Relaxed structures from a DFT study of these cases:
- an O vacancy with 2 Al in place of Zr and Hf beside it near the interface of orthorhombic Hf0.5Zr0.5O2(100) on amorphous SiO2
- an O vacancy near the interface of orthorhombic Hf0.5Zr0.5O2(100) on amorphous SiO2

They can include metastable forms and reference structures, such as a clean host or a free molecule. Learned potentials proposed many of the starting structures, and made any amorphous part.

A periodic cell (Al2Hf24O173Si37Zr24, charge -2), relaxed in r2SCAN:
260
Lattice="11.3069 0 0 0.0483 11.343 0 0 0 25.8547" pbc="T T T"
O 9.683 7.999 0.006
O 11.187 10.266 0.017
O 6.724 1.069 0.152
O 2.878 6.004 0.186
O 4.943 7.646 0.245
O 7.26 8.844 0.245
O 9.303 1.887 0.271
O 0.341 6.787 0.32
O 4.882 4.131 0.388
O 2.438 10.919 0.37
Zr 2.406 1.846 0.968
Zr 9.102 4.132 0.951
Hf 1.086 4.976 0.957
Hf 3.555 9.321 1.1
Zr 11.294 8.616 1.2
Zr 4.646 5.834 1.329
Zr 6.832 10.697 1.282
Hf 10.458 0.62 1.438
Hf 5.9 2.786 1.357
Hf 8.227 7.41 1.409
O 8.798 10.748 1.718
O 4.244 1.605 1.76
O 10.907 3.691 1.812
O 6.598 6.207 1.856
O 1.861 8.442 1.871
O 0.934 1.101 2.448
O 7.68 3.328 2.415
O 2.017 3.428 2.421
O 5.307 10.085 2.393
O 8.892 5.62 2.577
O 9.91 7.935 2.558
O 6.469 1.031 2.731
O 3.2 5.593 2.684
O 4.147 7.926 2.683
O 11.033 10.248 2.681
O 0.694 6.125 2.925
O 7.477 8.698 2.948
O 5.28 4.051 2.985
O 3.001 10.73 2.999
O 9.777 1.631 3.091
Zr 4.591 0.519 3.633
Zr 0.252 2.87 3.63
Zr 7.058 5.133 3.67
Zr 2.413 7.336 3.65
Zr 9.27 9.708 3.74
Hf 7.937 1.829 4.022
Hf 3.425 4.094 4.045
Hf 10.306 6.307 4.03
Hf 5.649 8.601 3.983
Hf 1.254 10.898 3.992
O 3.486 2.006 4.431
O 10.317 4.248 4.499
O 5.827 6.543 4.47
O 1.241 8.811 4.486
O 8.082 11.117 4.493
O 0.494 1.299 5.016
O 9.561 8.102 5.044
O 5.054 10.348 5.01
O 7.28 3.573 5.055
O 2.746 5.831 5.141
O 1.671 3.573 5.221
O 8.468 5.838 5.229
O 6.172 1.317 5.316
O 3.95 8.091 5.295
O 10.722 10.394 5.275
O 9.15 2.028 5.738
O 4.681 4.276 5.715
O 0.194 6.54 5.702
O 6.967 8.827 5.658
O 2.479 11.104 5.693
Zr 2.291 1.821 6.309
Zr 9.092 4.087 6.336
Zr 4.548 6.366 6.338
Zr 0.07 8.648 6.301
Zr 6.845 10.915 6.302
Hf 10.342 0.651 6.635
Hf 8.117 7.444 6.601
Hf 3.623 9.701 6.649
Hf 5.849 2.893 6.686
Hf 1.365 5.152 6.69
O 10.941 4.001 7.148
O 6.401 6.287 7.143
O 1.909 8.578 7.126
O 8.674 10.831 7.131
O 4.13 1.75 7.159
O 0.812 1.154 7.586
O 9.887 7.953 7.611
O 5.391 10.251 7.615
O 7.6 3.464 7.729
O 3.142 5.686 7.721
O 8.743 5.706 7.847
O 1.995 3.416 7.928
O 4.234 8.028 7.944
O 10.998 10.261 7.863
O 6.511 1.187 7.961
O 0.746 6.26 8.341
O 7.506 8.588 8.323
O 9.739 1.796 8.379
O 5.223 3.99 8.427
O 3.023 10.834 8.369
Zr 9.221 9.777 8.944
Zr 4.735 0.663 8.979
Zr 0.19 2.878 8.968
Zr 6.899 5.255 8.966
Zr 2.471 7.457 8.984
Hf 10.199 6.433 9.165
Hf 1.187 10.795 9.221
Hf 5.737 8.715 9.293
Hf 7.923 1.914 9.388
Hf 3.414 4.081 9.415
O 1.07 8.728 9.613
O 5.638 6.665 9.75
O 10.321 4.376 9.803
O 8.249 11.281 9.854
O 3.516 2.005 9.957
O 0.574 1.207 10.102
O 9.624 8.153 10.184
O 5.205 10.463 10.162
O 2.705 5.838 10.293
O 7.29 3.725 10.429
O 8.409 5.998 10.395
O 10.7 10.314 10.53
O 6.144 1.487 10.645
O 1.578 3.563 10.608
O 3.611 8.243 10.787
O 11.287 6.609 11.01
O 6.994 8.903 10.97
O 9.179 2.21 11.121
O 4.639 4.335 11.095
O 2.284 10.878 11.068
Al 11.296 8.524 11.241
Zr 2.209 1.521 11.522
Zr 9.06 4.287 11.475
Zr 4.459 6.498 11.608
Hf 10.012 0.41 11.777
Hf 1.163 5.297 11.836
Zr 6.582 10.926 11.758
Hf 8.276 7.59 11.856
Al 2.345 9.309 12.026
Hf 5.943 3.105 12.155
O 6.469 6.278 12.196
O 10.864 4 12.507
O 8.348 11.144 12.486
O 0.369 1.572 12.58
O 9.955 8.521 12.657
O 2.824 6.03 12.793
O 3.465 1.117 13.021
O 8.929 5.843 12.996
O 6.021 1.374 13.183
O 7.634 3.777 13.235
O 5.252 10.417 13.199
O 1.941 3.398 13.259
Si 0.349 2.932 13.409
O 10.718 10.877 13.435
O 4.715 7.386 13.505
O 4.596 3.595 13.62
O 7.376 8.176 13.579
Si 6.249 7.053 13.679
Si 4.76 0.5 13.797
O 0.705 5.84 13.816
O 2.582 9.695 13.755
Si 10.299 9.445 13.977
Si 8.06 5.091 14.166
Si 2.181 6.177 14.337
Si 3.198 3.602 14.375
O 6.755 5.892 14.729
O 0.245 8.777 14.744
O 11.121 2.76 14.88
Si 1.84 8.976 14.971
O 9.138 9.503 15.132
O 2.898 4.978 15.156
O 2.423 7.484 15.21
O 4.701 0.688 15.441
O 2.864 2.454 15.48
O 8.99 4.896 15.48
O 0.403 0.368 15.978
Si 11.094 1.821 16.184
Si 4.08 1.875 16.363
O 9.638 7.324 16.512
O 1.894 9.678 16.466
O 9.533 1.644 16.58
O 5.065 3.175 16.563
Si 9.298 8.91 16.617
Si 9.534 5.743 16.758
Si 0.646 10.513 17.056
O 10.922 5.045 17.221
O 7.51 3.097 17.346
O 10.558 9.686 17.329
O 0.57 2.618 17.36
O 7.899 9.107 17.482
Si 6.044 3.588 17.773
O 3.633 1.457 17.879
Si 8.718 2.184 17.856
O 8.631 5.537 18.073
Si 11.135 3.775 18.206
O 6.096 5.159 18.206
O 1.011 11.24 18.471
O 8.097 0.935 18.666
O 9.752 3.082 18.744
Si 7.161 8.888 18.925
Si 7.378 5.792 19.017
O 5.576 2.727 19.065
O 5.535 9.015 19.189
Si 4.246 1.85 19.338
O 7.395 7.358 19.362
O 0.718 4.218 19.457
O 1.286 6.843 19.702
O 7.839 9.963 19.937
Si 0.39 10.906 19.921
Si 8.513 0.063 19.956
O 10.143 11.249 19.982
O 4.675 0.502 20.098
O 0.57 9.324 20.081
O 3.319 2.659 20.417
O 7.523 5.03 20.433
Si 1.197 5.391 20.423
O 3.117 8.675 20.369
Si 1.579 8.19 20.564
Si 4.725 8.753 20.593
O 2.68 5.105 20.969
O 1.041 0.393 21.11
O 5.122 4.346 21.224
O 8.104 0.891 21.264
O 5.211 7.411 21.363
Si 3.61 3.897 21.457
Si 4.703 0.139 21.68
Si 6.628 4.601 21.706
O 0.212 5.498 21.708
O 5.077 9.912 21.674
O 1.129 7.912 22.1
O 7.264 3.238 22.272
O 3.298 0.406 22.377
Si 7.293 1.638 22.411
Si 1.72 0.638 22.545
O 5.799 1.028 22.467
O 6.54 5.758 22.841
Si 0.487 6.615 22.858
Si 5.483 6.994 22.912
O 3.412 3.654 23.049
O 1.421 2.128 23.114
O 4.112 6.636 23.672
O 10.426 6.797 23.689
O 1.239 10.924 23.664
O 8.096 1.366 23.791
O 6.168 8.207 23.759
O 1.64 6.194 23.885
Si 2.512 2.839 24.135
Si 2.852 6.938 24.692
O 3.299 1.715 24.963
O 2.683 8.473 25.153
Si 7.923 1.903 25.285
Si 10.193 6.457 25.279
Si 5.869 8.674 25.267
Si 1.137 11.104 25.257
O 1.866 3.586 25.473
O 10.682 4.807 25.513
O 7.435 3.41 25.619
O 5.2 10.104 25.63
O 0.584 1.229 25.768
O 8.638 5.911 25.81

A periodic cell (Al2Hf24O173Si37Zr24, charge -1, net moment 1 μB), relaxed in r2SCAN:
260
Lattice="11.3069 0 0 0.0483 11.343 0 0 0 25.8547" pbc="T T T"
O 9.679 7.999 0.007
O 11.183 10.268 0.029
O 6.722 1.069 0.154
O 2.872 5.999 0.192
O 7.257 8.839 0.246
O 9.3 1.886 0.275
O 0.329 6.779 0.329
O 4.939 7.644 0.25
O 4.88 4.125 0.393
O 2.436 10.914 0.373
Zr 9.097 4.13 0.945
Hf 1.08 4.963 0.928
Zr 2.409 1.843 0.959
Hf 3.553 9.311 1.084
Zr 11.289 8.612 1.2
Zr 4.644 5.83 1.324
Zr 6.828 10.693 1.272
Hf 10.456 0.617 1.435
Hf 5.905 2.782 1.356
Hf 8.226 7.411 1.408
O 8.795 10.745 1.727
O 4.246 1.605 1.761
O 10.902 3.698 1.815
O 6.593 6.21 1.863
O 1.855 8.449 1.88
O 0.93 1.105 2.449
O 7.68 3.333 2.42
O 2.016 3.435 2.416
O 5.303 10.091 2.388
O 8.89 5.622 2.584
O 9.904 7.938 2.562
O 6.475 1.032 2.737
O 3.21 5.601 2.694
O 4.142 7.937 2.691
O 11.03 10.248 2.695
O 0.697 6.137 2.939
O 5.281 4.05 2.992
O 7.472 8.702 2.954
O 2.999 10.742 3.012
O 9.777 1.634 3.097
Zr 4.589 0.526 3.626
Zr 0.252 2.872 3.62
Zr 2.403 7.338 3.642
Zr 7.054 5.137 3.665
Zr 9.262 9.712 3.737
Hf 7.941 1.832 4.021
Hf 3.423 4.097 4.039
Hf 10.304 6.312 4.026
Hf 5.645 8.608 3.978
Hf 1.254 10.902 3.992
O 3.481 2.013 4.432
O 10.318 4.254 4.509
O 5.825 6.55 4.48
O 1.254 8.819 4.513
O 8.089 11.126 4.509
O 0.496 1.303 5.016
O 9.563 8.107 5.048
O 5.055 10.354 5.006
O 7.286 3.577 5.061
O 2.742 5.837 5.148
O 1.665 3.582 5.227
O 8.462 5.847 5.234
O 6.173 1.323 5.322
O 3.951 8.097 5.319
O 10.718 10.399 5.298
O 4.684 4.288 5.716
O 0.186 6.548 5.718
O 6.973 8.841 5.661
O 2.475 11.114 5.706
O 9.159 2.036 5.755
Zr 2.283 1.83 6.302
Zr 9.095 4.098 6.325
Zr 4.553 6.364 6.327
Zr 0.063 8.656 6.303
Zr 6.845 10.919 6.296
Hf 10.352 0.656 6.638
Hf 8.119 7.456 6.596
Hf 3.618 9.709 6.643
Hf 5.857 2.903 6.674
Hf 1.366 5.16 6.683
O 4.13 1.77 7.151
O 10.94 4.021 7.17
O 6.398 6.314 7.156
O 1.887 8.607 7.183
O 8.678 10.845 7.156
O 0.802 1.191 7.587
O 9.881 7.972 7.623
O 5.379 10.261 7.597
O 7.605 3.474 7.734
O 3.137 5.701 7.729
O 8.741 5.718 7.849
O 1.999 3.438 7.937
O 11.024 10.262 7.915
O 6.506 1.203 7.965
O 4.215 8.049 7.98
O 7.508 8.607 8.329
O 9.742 1.788 8.41
O 5.224 4.014 8.425
O 0.748 6.3 8.353
O 3.017 10.861 8.372
Zr 4.708 0.699 8.946
Zr 9.211 9.8 8.939
Zr 0.189 2.89 8.957
Zr 6.9 5.269 8.963
Zr 2.451 7.466 8.968
Hf 10.188 6.431 9.165
Hf 5.736 8.721 9.287
Hf 1.222 10.774 9.283
Hf 7.924 1.946 9.374
Hf 3.424 4.127 9.403
O 10.312 4.384 9.809
O 5.641 6.673 9.767
O 1.152 8.745 9.797
O 3.526 2.059 9.948
O 8.186 11.286 9.891
O 0.608 1.203 10.111
O 5.218 10.494 10.116
O 9.622 8.167 10.179
O 2.736 5.904 10.317
O 7.288 3.738 10.43
O 8.402 6.014 10.404
O 6.143 1.518 10.637
O 1.573 3.61 10.601
O 10.693 10.332 10.564
O 3.796 8.356 10.911
O 11.283 6.635 11.027
O 6.998 8.94 10.976
O 9.166 2.217 11.135
O 4.653 4.339 11.109
O 2.424 10.932 11.095
Al 11.211 8.544 11.219
Zr 2.18 1.616 11.491
Zr 9.055 4.298 11.482
Zr 4.482 6.508 11.634
Zr 6.647 10.989 11.643
Hf 10.017 0.431 11.815
Hf 1.163 5.329 11.862
Hf 8.256 7.603 11.864
Al 3.291 9.692 12.12
Hf 5.931 3.092 12.152
O 6.465 6.306 12.225
O 10.858 4.03 12.522
O 8.341 11.164 12.518
O 0.348 1.607 12.58
O 9.927 8.541 12.655
O 2.847 6.032 12.812
O 4.865 10.439 12.847
O 3.371 1.218 13.043
O 8.904 5.851 13.003
O 5.984 1.249 13.141
O 7.599 3.781 13.237
O 1.929 3.424 13.263
Si 0.336 2.958 13.43
O 4.72 7.449 13.524
O 10.72 10.881 13.456
O 4.604 3.55 13.627
O 7.359 8.22 13.588
Si 4.645 0.501 13.714
Si 6.248 7.086 13.71
O 2.557 9.653 13.717
O 0.724 5.846 13.834
Si 10.297 9.445 13.988
Si 8.04 5.094 14.175
Si 3.199 3.574 14.383
Si 2.205 6.164 14.358
O 6.746 5.914 14.745
O 0.248 8.738 14.705
O 11.116 2.762 14.898
Si 1.834 8.951 14.948
O 9.143 9.491 15.14
O 2.924 4.958 15.162
O 2.446 7.477 15.216
O 4.635 0.593 15.359
O 2.859 2.424 15.48
O 8.979 4.883 15.472
O 0.418 0.36 15.974
Si 11.098 1.807 16.196
Si 4.075 1.795 16.333
O 1.894 9.671 16.428
O 5.097 3.066 16.514
O 9.636 7.304 16.509
O 9.541 1.606 16.588
Si 9.302 8.891 16.627
Si 9.527 5.722 16.758
Si 0.656 10.501 17.05
O 10.911 5.019 17.216
O 7.518 3.056 17.33
O 10.574 9.664 17.317
O 0.573 2.602 17.371
O 7.901 9.094 17.482
Si 6.043 3.527 17.742
O 3.644 1.375 17.849
Si 8.719 2.147 17.862
O 8.614 5.508 18.059
Si 11.125 3.755 18.214
O 6.08 5.102 18.163
O 1.027 11.212 18.468
O 8.087 0.903 18.671
O 9.745 3.054 18.747
Si 7.154 8.865 18.924
O 5.562 2.679 19.034
Si 7.347 5.754 18.988
O 5.532 9.015 19.194
Si 4.234 1.802 19.316
O 7.355 7.321 19.324
O 0.7 4.205 19.464
O 1.286 6.826 19.704
O 7.853 9.921 19.941
Si 0.392 10.882 19.916
Si 8.515 0.029 19.958
O 10.147 11.235 19.961
O 4.664 0.468 20.099
O 0.561 9.299 20.076
O 3.301 2.628 20.377
O 7.498 5.003 20.408
Si 1.192 5.376 20.426
O 3.113 8.669 20.366
Si 1.579 8.175 20.562
Si 4.719 8.742 20.595
O 2.676 5.077 20.958
O 1.04 0.364 21.108
O 5.115 4.295 21.199
O 8.108 0.851 21.271
Si 3.6 3.858 21.429
O 5.202 7.395 21.36
Si 4.699 0.12 21.685
Si 6.615 4.569 21.687
O 0.212 5.486 21.715
O 5.072 9.892 21.688
O 1.137 7.899 22.103
O 7.269 3.214 22.254
O 3.295 0.395 22.382
Si 7.294 1.615 22.405
Si 1.715 0.616 22.543
O 5.799 1.011 22.463
O 6.518 5.724 22.826
Si 0.484 6.608 22.858
Si 5.477 6.97 22.905
O 3.405 3.621 23.025
O 1.408 2.104 23.113
O 4.105 6.626 23.676
O 10.422 6.798 23.689
O 1.236 10.906 23.668
O 8.093 1.357 23.792
O 6.173 8.175 23.761
O 1.628 6.184 23.898
Si 2.506 2.822 24.119
Si 2.846 6.928 24.691
O 3.295 1.708 24.962
O 2.676 8.463 25.16
Si 7.922 1.899 25.281
Si 10.186 6.456 25.276
Si 5.869 8.662 25.258
Si 1.135 11.098 25.257
O 1.862 3.579 25.457
O 10.673 4.802 25.504
O 7.433 3.406 25.622
O 5.2 10.094 25.619
O 0.584 1.225 25.77
O 8.633 5.912 25.815

A periodic cell (Al2Hf24O173Si37Zr24, charge -2), relaxed in r2SCAN:
260
Lattice="11.3069 0 0 0.0483 11.343 0 0 0 25.8547" pbc="T T T"
O 9.677 7.995 0.018
O 11.185 10.257 0.021
O 6.72 1.046 0.16
O 2.873 5.987 0.191
O 4.94 7.616 0.244
O 7.256 8.827 0.242
O 9.297 1.878 0.279
O 0.336 6.785 0.322
O 4.867 4.104 0.393
O 2.432 10.91 0.377
Zr 9.09 4.131 0.947
Hf 1.071 4.965 0.95
Zr 2.393 1.848 0.968
Hf 3.548 9.312 1.105
Zr 11.279 8.61 1.214
Zr 4.638 5.809 1.336
Zr 6.827 10.669 1.296
Hf 10.453 0.617 1.446
Hf 5.892 2.766 1.369
Hf 8.215 7.391 1.42
O 8.799 10.746 1.729
O 4.229 1.591 1.764
O 10.909 3.676 1.799
O 6.589 6.192 1.857
O 1.849 8.442 1.882
O 7.671 3.323 2.428
O 2.015 3.436 2.414
O 5.279 10.09 2.398
O 0.928 1.102 2.457
O 8.911 5.601 2.557
O 9.889 7.937 2.57
O 6.464 1.022 2.739
O 3.202 5.604 2.707
O 4.136 7.928 2.688
O 11.027 10.247 2.696
O 0.68 6.132 2.933
O 7.445 8.729 2.939
O 5.256 4.034 2.99
O 2.979 10.725 3.024
O 9.766 1.629 3.103
Zr 4.573 0.522 3.632
Zr 0.237 2.87 3.626
Zr 7.047 5.132 3.661
Zr 2.397 7.336 3.656
Zr 9.239 9.719 3.735
Hf 7.924 1.828 4.029
Hf 3.408 4.088 4.047
Hf 10.288 6.314 4.028
Hf 5.623 8.598 3.991
Hf 1.24 10.894 4.008
O 3.446 2.002 4.435
O 10.315 4.256 4.513
O 5.798 6.557 4.493
O 1.227 8.819 4.527
O 8.059 11.13 4.515
O 0.479 1.3 5.04
O 9.542 8.11 5.044
O 5.029 10.348 5.025
O 7.255 3.569 5.082
O 1.643 3.583 5.235
O 2.711 5.829 5.159
O 8.451 5.855 5.22
O 6.142 1.321 5.319
O 3.892 8.106 5.313
O 10.69 10.409 5.302
O 4.658 4.269 5.725
O 0.177 6.545 5.721
O 6.959 8.84 5.657
O 2.459 11.103 5.723
O 9.156 2.025 5.755
Zr 2.265 1.823 6.304
Zr 9.069 4.088 6.304
Zr 4.53 6.355 6.317
Zr 11.327 8.655 6.299
Zr 6.808 10.912 6.289
Hf 10.342 0.649 6.646
Hf 8.077 7.43 6.584
Hf 5.836 2.891 6.676
Hf 1.341 5.144 6.683
Hf 3.587 9.694 6.657
O 8.663 10.849 7.142
O 4.117 1.752 7.16
O 10.926 4.009 7.193
O 6.387 6.273 7.155
O 1.836 8.632 7.254
O 0.799 1.143 7.633
O 9.838 7.936 7.606
O 5.345 10.244 7.625
O 7.59 3.445 7.753
O 3.106 5.678 7.754
O 8.732 5.675 7.84
O 10.985 10.228 7.945
O 6.49 1.179 7.969
O 1.983 3.416 7.951
O 4.188 8.028 7.995
O 7.455 8.612 8.317
O 9.725 1.783 8.42
O 5.196 3.999 8.432
O 0.72 6.328 8.362
O 2.997 10.857 8.393
Zr 4.682 0.687 8.942
Zr 6.872 5.249 8.948
Zr 9.111 9.804 8.89
Zr 0.169 2.872 8.956
Zr 2.414 7.451 8.958
Hf 10.143 6.388 9.124
Hf 5.687 8.724 9.306
Hf 1.196 10.778 9.278
Hf 7.895 1.955 9.362
Hf 3.401 4.125 9.39
O 10.351 4.403 9.844
O 5.635 6.678 9.792
O 8.152 11.29 9.899
O 3.51 2.05 9.957
O 1.195 8.773 9.993
O 9.554 8.135 10.117
O 0.565 1.175 10.173
O 5.192 10.498 10.173
O 2.73 5.901 10.329
O 8.4 5.999 10.416
O 7.26 3.73 10.458
O 1.569 3.6 10.619
O 10.656 10.302 10.575
O 6.138 1.519 10.653
O 3.861 8.364 10.91
O 7.011 8.949 10.982
O 9.174 2.213 11.127
O 4.639 4.343 11.124
O 11.32 6.717 11.058
Al 11.04 8.546 11.053
O 2.45 10.952 11.092
Zr 2.184 1.625 11.501
Zr 9.042 4.279 11.485
Zr 4.487 6.49 11.63
Zr 6.691 11.008 11.639
Hf 10.06 0.457 11.801
Hf 1.146 5.328 11.837
Hf 8.239 7.577 11.841
Al 3.42 9.745 12.038
Hf 5.95 3.105 12.131
O 6.478 6.286 12.236
O 10.858 4.036 12.531
O 8.391 11.174 12.523
O 0.354 1.618 12.632
O 9.992 8.537 12.589
O 2.808 6.083 12.792
O 4.895 10.447 12.908
O 8.92 5.868 13.013
O 3.38 1.207 13.068
O 6.021 1.264 13.148
O 1.943 3.432 13.266
O 7.618 3.782 13.257
Si 0.345 2.987 13.448
O 10.788 10.843 13.42
O 4.734 7.413 13.55
O 2.442 9.46 13.472
O 4.621 3.547 13.635
O 7.375 8.207 13.58
Si 4.683 0.537 13.726
Si 6.265 7.069 13.719
O 0.717 5.833 13.842
Si 10.303 9.432 13.948
Si 8.068 5.096 14.178
Si 2.202 6.159 14.347
Si 3.214 3.58 14.376
O 0.232 8.68 14.66
O 6.78 5.915 14.766
Si 1.822 8.917 14.841
O 11.135 2.823 14.927
O 2.945 4.969 15.148
O 9.154 9.485 15.104
O 2.441 7.473 15.215
O 4.667 0.628 15.375
O 2.867 2.443 15.49
O 9.013 4.882 15.477
O 0.415 0.41 15.955
Si 11.104 1.852 16.208
Si 4.089 1.827 16.34
O 1.925 9.741 16.265
O 5.101 3.105 16.527
O 9.655 7.311 16.502
O 9.548 1.644 16.605
Si 9.333 8.9 16.598
Si 9.547 5.73 16.757
Si 0.7 10.52 16.981
O 10.932 5.04 17.239
O 7.524 3.088 17.343
O 10.627 9.668 17.252
O 0.58 2.615 17.403
O 7.945 9.12 17.474
Si 6.048 3.559 17.753
O 3.655 1.403 17.853
Si 8.726 2.183 17.879
O 8.623 5.522 18.052
Si 11.139 3.777 18.238
O 6.088 5.135 18.176
O 1.1 11.172 18.421
O 8.092 0.944 18.693
O 9.751 3.088 18.767
Si 7.195 8.888 18.919
O 5.571 2.703 19.041
Si 7.367 5.777 18.992
O 5.571 9.027 19.193
Si 4.246 1.819 19.322
O 7.4 7.346 19.32
O 0.724 4.217 19.483
O 1.328 6.832 19.707
O 7.902 9.944 19.931
Si 0.443 10.882 19.874
O 10.2 11.266 19.88
Si 8.565 0.052 19.954
O 4.673 0.474 20.086
O 0.581 9.297 20.052
O 3.315 2.637 20.388
O 7.511 5.026 20.41
Si 1.221 5.389 20.443
O 3.141 8.686 20.366
Si 1.604 8.185 20.565
Si 4.751 8.749 20.594
O 2.703 5.084 20.972
O 1.082 0.349 21.084
O 5.138 4.283 21.215
O 8.188 0.843 21.294
O 5.224 7.399 21.358
Si 3.619 3.86 21.45
Si 4.723 0.129 21.673
Si 6.639 4.574 21.692
O 0.228 5.51 21.715
O 5.112 9.904 21.676
O 1.145 7.92 22.099
O 7.319 3.218 22.227
O 3.321 0.391 22.376
O 5.834 1.029 22.42
Si 7.337 1.62 22.402
Si 1.737 0.613 22.537
O 6.536 5.729 22.827
Si 0.495 6.629 22.868
Si 5.486 6.972 22.911
O 3.417 3.62 23.038
O 1.425 2.106 23.088
O 4.112 6.615 23.666
O 10.431 6.813 23.69
O 1.248 10.911 23.663
O 8.097 1.359 23.802
O 6.169 8.182 23.76
O 1.646 6.195 23.887
Si 2.504 2.818 24.128
Si 2.861 6.925 24.702
O 3.287 1.696 24.958
O 2.691 8.461 25.155
Si 7.913 1.888 25.3
Si 10.185 6.46 25.282
Si 5.864 8.65 25.27
Si 1.136 11.093 25.26
O 1.855 3.579 25.452
O 10.672 4.809 25.508
O 7.419 3.394 25.627
O 5.188 10.077 25.631
O 0.579 1.22 25.766
O 8.626 5.912 25.793
